Relaxed structures: F-43m BAs(110) on R-3 ZnSnF6(01-12)

5 cells of BAs(110) on 3 of ZnSnF6(01-12), with [001] along [2-1-10]; the film is strained by +4.6% and −2.6% in the plane and −0.6% along its normal. The learned potential PET-MAD placed the film on the substrate, for up to three pairs of terminations. DFT then relaxed up to 6 Å on each side of the interface, with the rest of the substrate held and the rest of the film rigid, and the same atoms of each slab alone.

The interface (70 As, 70 B, 90 F, 15 Sn and 15 Zn atoms), relaxed in r2SCAN+rVV10:
260
Lattice="5 0 0 0 16.4543 0 0 0 56" pbc="T T F"
F 3.209 4.758 7.25
F 3.209 10.243 7.25
F 3.209 15.728 7.25
F 1.49 2.898 8.502
F 1.49 8.383 8.502
F 1.49 13.868 8.502
F 0.847 0.159 8.558
F 0.847 5.644 8.558
F 0.847 11.129 8.558
Sn 2.477 4.571 8.993
Sn 2.477 10.056 8.993
Sn 2.477 15.54 8.993
Zn 0.012 1.805 9.194
Zn 0.012 7.29 9.194
Zn 0.012 12.774 9.194
F 3.369 0.788 9.588
F 4.037 3.456 9.575
F 3.369 6.272 9.588
F 4.037 8.941 9.575
F 3.369 11.757 9.588
F 4.037 14.426 9.575
F 1.826 4.374 10.867
F 1.826 9.859 10.867
F 1.826 15.344 10.867
F 0.788 1.616 11.009
F 0.788 7.101 11.009
F 0.788 12.585 11.009
F 3.407 2.421 12.248
F 4.126 5.192 12.242
F 3.407 7.906 12.248
F 4.126 10.677 12.242
F 3.407 13.39 12.248
F 4.126 16.162 12.242
Sn 0 1.39 12.798
Zn 2.5 4.132 12.798
Sn 0 6.875 12.798
Zn 2.5 9.617 12.798
Sn 0 12.359 12.798
Zn 2.5 15.102 12.798
F 1.609 0.372 13.34
F 0.87 3.082 13.345
F 1.609 5.856 13.34
F 0.87 8.567 13.345
F 1.609 11.341 13.34
F 0.87 14.052 13.345
F 4.261 1.165 14.621
F 4.261 6.649 14.621
F 4.261 12.134 14.621
F 3.239 3.894 14.658
F 3.239 9.379 14.658
F 3.239 14.864 14.658
F 1.63 1.977 15.933
F 0.891 4.687 15.939
F 1.63 7.462 15.933
F 0.891 10.172 15.939
F 1.63 12.946 15.933
F 0.891 15.657 15.939
Zn 0 0.927 16.48
Sn 2.5 3.669 16.48
Zn 0 6.411 16.48
Sn 2.5 9.154 16.48
Zn 0 11.896 16.48
Sn 2.5 14.638 16.48
F 4.109 2.651 17.022
F 3.37 5.361 17.027
F 4.109 8.136 17.022
F 3.37 10.846 17.027
F 4.109 13.62 17.022
F 3.37 16.331 17.027
F 0.739 0.689 18.34
F 1.761 3.444 18.303
F 0.739 6.173 18.34
F 1.761 8.928 18.303
F 0.739 11.658 18.34
F 1.761 14.413 18.303
F 3.391 1.481 19.621
F 4.13 4.256 19.615
F 3.391 6.966 19.621
F 4.13 9.741 19.615
F 3.391 12.451 19.621
F 4.13 15.226 19.615
Zn 2.489 3.213 20.097
Zn 2.492 8.688 20.123
Zn 2.477 14.179 20.074
Sn 4.99 0.46 20.188
Sn 0.003 5.947 20.175
Sn 4.989 11.424 20.192
F 0.872 2.147 20.721
F 1.624 4.921 20.683
F 0.871 7.65 20.692
F 1.622 10.432 20.673
F 0.89 13.106 20.742
F 1.619 15.9 20.68
F 3.177 2.842 21.919
F 3.265 13.989 21.871
F 4.388 0.213 22.05
F 4.362 5.728 21.993
F 3.134 8.612 22.016
F 4.381 11.196 22.061
F 1.553 6.611 23.347
F 0.84 14.774 23.371
F 0.753 3.764 23.464
F 1.637 12.032 23.488
F 0.89 9.379 23.642
Sn 2.499 13.773 23.631
F 1.473 1.14 23.718
Sn 2.462 2.848 23.722
Sn 2.504 8.247 23.823
F 3.24 4.634 23.959
F 4.225 7.358 24.074
F 4.183 12.893 24.092
Zn 0 5.523 24.229
Zn 4.937 16.411 24.237
F 3.963 1.733 24.262
Zn 4.95 11.054 24.273
F 3.163 15.514 24.263
F 3.284 9.906 24.604
F 2.452 7.199 25.729
F 2.421 13.47 25.709
F 2.47 3.271 25.791
As 0.46 5.284 26.707
As 0.362 15.207 26.729
As 0.325 8.578 26.835
As 0.365 11.811 26.76
As 0.31 1.976 26.874
B 1.607 6.991 26.947
B 1.538 13.51 26.904
B 1.588 3.562 26.97
B 1.387 0.371 27.3
B 1.394 10.181 27.287
B 4.172 5.285 28.435
As 2.935 0.352 28.539
As 2.903 3.654 28.542
As 2.912 6.918 28.528
As 2.937 10.205 28.535
B 4.113 11.873 28.48
As 2.865 13.513 28.504
B 4.123 15.146 28.475
B 4.116 2.009 28.569
B 4.135 8.557 28.553
B 1.608 0.342 30.197
As 0.381 2.004 30.204
B 1.64 3.65 30.195
As 0.381 5.282 30.163
B 1.646 6.914 30.187
As 0.387 8.559 30.199
B 1.612 10.22 30.194
As 0.37 11.872 30.169
B 1.632 13.51 30.185
As 0.369 15.144 30.169
As 2.872 0.344 31.862
B 4.13 1.989 31.862
As 2.872 3.635 31.862
B 4.13 5.28 31.862
As 2.872 6.926 31.862
B 4.13 8.571 31.862
As 2.872 10.217 31.862
B 4.13 11.862 31.862
As 2.872 13.508 31.862
B 4.13 15.153 31.862
B 1.63 0.344 33.542
As 0.372 1.99 33.542
B 1.63 3.635 33.542
As 0.372 5.281 33.542
B 1.63 6.926 33.542
As 0.372 8.572 33.542
B 1.63 10.217 33.542
As 0.372 11.863 33.542
B 1.63 13.508 33.542
As 0.372 15.153 33.542
As 2.872 0.344 35.222
B 4.13 1.989 35.223
As 2.872 3.635 35.222
B 4.13 5.28 35.223
As 2.872 6.926 35.222
B 4.13 8.571 35.223
As 2.872 10.217 35.222
B 4.13 11.862 35.223
As 2.872 13.508 35.222
B 4.13 15.153 35.223
B 1.63 0.344 36.903
As 0.372 1.99 36.902
B 1.63 3.635 36.903
As 0.372 5.281 36.902
B 1.63 6.926 36.903
As 0.372 8.572 36.902
B 1.63 10.217 36.903
As 0.372 11.863 36.902
B 1.63 13.508 36.903
As 0.372 15.153 36.902
As 2.872 0.344 38.583
B 4.13 1.989 38.583
As 2.872 3.635 38.583
B 4.13 5.28 38.583
As 2.872 6.926 38.583
B 4.13 8.571 38.583
As 2.872 10.217 38.583
B 4.13 11.862 38.583
As 2.872 13.508 38.583
B 4.13 15.153 38.583
B 1.63 0.344 40.263
As 0.372 1.99 40.263
B 1.63 3.635 40.263
As 0.372 5.281 40.263
B 1.63 6.926 40.263
As 0.372 8.572 40.263
B 1.63 10.217 40.263
As 0.372 11.863 40.263
B 1.63 13.508 40.263
As 0.372 15.153 40.263
As 2.872 0.344 41.943
B 4.13 1.989 41.943
As 2.872 3.635 41.943
B 4.13 5.28 41.943
As 2.872 6.926 41.943
B 4.13 8.571 41.943
As 2.872 10.217 41.943
B 4.13 11.862 41.943
As 2.872 13.508 41.943
B 4.13 15.153 41.943
B 1.63 0.344 43.623
As 0.372 1.99 43.623
B 1.63 3.635 43.623
As 0.372 5.281 43.623
B 1.63 6.926 43.623
As 0.372 8.572 43.623
B 1.63 10.217 43.623
As 0.372 11.863 43.623
B 1.63 13.508 43.623
As 0.372 15.153 43.623
As 2.865 0.342 45.297
B 4.124 1.986 45.288
As 2.865 3.633 45.297
B 4.124 5.277 45.288
As 2.865 6.924 45.297
B 4.124 8.568 45.288
As 2.865 10.215 45.297
B 4.124 11.858 45.288
As 2.865 13.506 45.297
B 4.124 15.149 45.288
B 1.629 0.342 46.98
As 0.415 1.989 46.981
B 1.629 3.633 46.98
As 0.415 5.28 46.981
B 1.629 6.923 46.98
As 0.415 8.571 46.981
B 1.629 10.214 46.98
As 0.415 11.862 46.981
B 1.629 13.505 46.98
As 0.415 15.153 46.981
B 3.867 1.991 48.234
B 3.867 5.282 48.234
B 3.867 8.573 48.234
B 3.867 11.864 48.234
B 3.867 15.154 48.234
As 2.833 0.345 48.756
As 2.833 3.636 48.756
As 2.833 6.927 48.756
As 2.833 10.218 48.756
As 2.833 13.509 48.756

The strained slab of F-43m BAs(110) alone (70 As and 70 B atoms), relaxed in r2SCAN+rVV10:
140
Lattice="5 0 0 0 16.4543 0 0 0 35.84" pbc="T T F"
As 0.277 1.981 6.911
As 0.277 5.272 6.911
As 0.277 8.563 6.91
As 0.277 11.853 6.91
As 0.277 15.144 6.911
B 1.304 0.335 7.435
B 1.303 3.627 7.435
B 1.303 6.918 7.434
B 1.304 10.208 7.434
B 1.304 13.498 7.434
As 2.862 0.336 8.684
B 4.075 1.981 8.689
As 2.862 3.626 8.684
B 4.074 5.271 8.689
As 2.862 6.917 8.683
B 4.075 8.562 8.689
As 2.862 10.208 8.683
B 4.074 11.853 8.688
As 2.862 13.499 8.683
B 4.075 15.144 8.689
B 1.563 0.336 10.371
As 0.315 1.981 10.36
B 1.563 3.627 10.371
As 0.315 5.272 10.36
B 1.563 6.918 10.37
As 0.315 8.563 10.36
B 1.563 10.209 10.371
As 0.315 11.854 10.359
B 1.564 13.499 10.37
As 0.315 15.144 10.36
As 2.817 0.336 12.04
B 4.075 1.981 12.04
As 2.817 3.627 12.04
B 4.075 5.272 12.04
As 2.817 6.918 12.04
B 4.075 8.562 12.04
As 2.817 10.208 12.04
B 4.075 11.853 12.04
As 2.817 13.499 12.04
B 4.075 15.144 12.04
B 1.575 0.335 13.72
As 0.317 1.981 13.72
B 1.575 3.626 13.72
As 0.317 5.272 13.72
B 1.575 6.917 13.72
As 0.317 8.563 13.72
B 1.575 10.208 13.72
As 0.317 11.854 13.72
B 1.575 13.499 13.72
As 0.317 15.145 13.72
As 2.817 0.336 15.4
B 4.075 1.981 15.4
As 2.817 3.627 15.4
B 4.075 5.272 15.4
As 2.817 6.918 15.4
B 4.075 8.562 15.4
As 2.817 10.208 15.4
B 4.075 11.853 15.4
As 2.817 13.499 15.4
B 4.075 15.144 15.4
B 1.575 0.335 17.08
As 0.317 1.981 17.08
B 1.575 3.626 17.08
As 0.317 5.272 17.08
B 1.575 6.917 17.08
As 0.317 8.563 17.08
B 1.575 10.208 17.08
As 0.317 11.854 17.08
B 1.575 13.499 17.08
As 0.317 15.145 17.08
As 2.817 0.336 18.76
B 4.075 1.981 18.76
As 2.817 3.627 18.76
B 4.075 5.272 18.76
As 2.817 6.918 18.76
B 4.075 8.562 18.76
As 2.817 10.208 18.76
B 4.075 11.853 18.76
As 2.817 13.499 18.76
B 4.075 15.144 18.76
B 1.575 0.335 20.441
As 0.317 1.981 20.44
B 1.575 3.626 20.441
As 0.317 5.272 20.44
B 1.575 6.917 20.441
As 0.317 8.563 20.44
B 1.575 10.208 20.441
As 0.317 11.854 20.44
B 1.575 13.499 20.441
As 0.317 15.145 20.44
As 2.817 0.336 22.12
B 4.075 1.981 22.121
As 2.817 3.627 22.12
B 4.075 5.272 22.121
As 2.817 6.918 22.12
B 4.075 8.562 22.121
As 2.817 10.208 22.12
B 4.075 11.853 22.121
As 2.817 13.499 22.12
B 4.075 15.144 22.121
B 1.575 0.335 23.801
As 0.317 1.981 23.8
B 1.575 3.626 23.801
As 0.317 5.272 23.8
B 1.575 6.917 23.801
As 0.317 8.563 23.8
B 1.575 10.208 23.801
As 0.317 11.854 23.8
B 1.575 13.499 23.801
As 0.317 15.145 23.8
As 2.81 0.333 25.475
B 4.069 1.977 25.466
As 2.81 3.624 25.475
B 4.069 5.268 25.466
As 2.81 6.915 25.475
B 4.069 8.559 25.466
As 2.81 10.206 25.475
B 4.069 11.85 25.466
As 2.81 13.497 25.475
B 4.069 15.14 25.466
B 1.574 0.333 27.158
As 0.36 1.98 27.159
B 1.574 3.624 27.158
As 0.36 5.271 27.159
B 1.574 6.915 27.158
As 0.36 8.562 27.159
B 1.574 10.206 27.158
As 0.36 11.853 27.159
B 1.574 13.496 27.158
As 0.36 15.144 27.159
B 3.812 1.982 28.412
B 3.812 5.273 28.412
B 3.812 8.564 28.412
B 3.812 11.855 28.412
B 3.812 15.146 28.412
As 2.777 0.336 28.933
As 2.777 3.627 28.933
As 2.777 6.918 28.933
As 2.777 10.209 28.933
As 2.777 13.5 28.933
